Relaxed crystal structures

Ho3AlC3 (Pmma), relaxed in r2SCAN:
{"group": "Pmma", "cell": {"a": 6.973, "b": 3.535, "c": 9.923}, "sites": [["Ho", "2e", 0.25, 0, 0.0428], ["Ho", "4j", 0.0096, 0.5, 0.3005], ["Al", "2e", 0.25, 0, 0.4941], ["C", "2e", 0.25, 0, 0.2911], ["C", "4j", 0.0088, 0.5, 0.9339]]}

Ho3AlC3 (Pnma), relaxed in r2SCAN:
{"group": "Pnma", "cell": {"a": 10.699, "b": 3.5, "c": 11.424}, "sites": [["Ho", "4c", 0.2822, 0.25, 0.3041], ["Ho", "4c", 0.5869, 0.25, 0.4078], ["Ho", "4c", 0.3695, 0.25, 1.0195], ["Al", "4c", 0.5229, 0.25, 0.794], ["C", "4c", 0.5721, 0.25, 0.6196], ["C", "4c", 0.722, 0.25, 0.8615], ["C", "4c", 0.0544, 0.25, 0.3603]]}
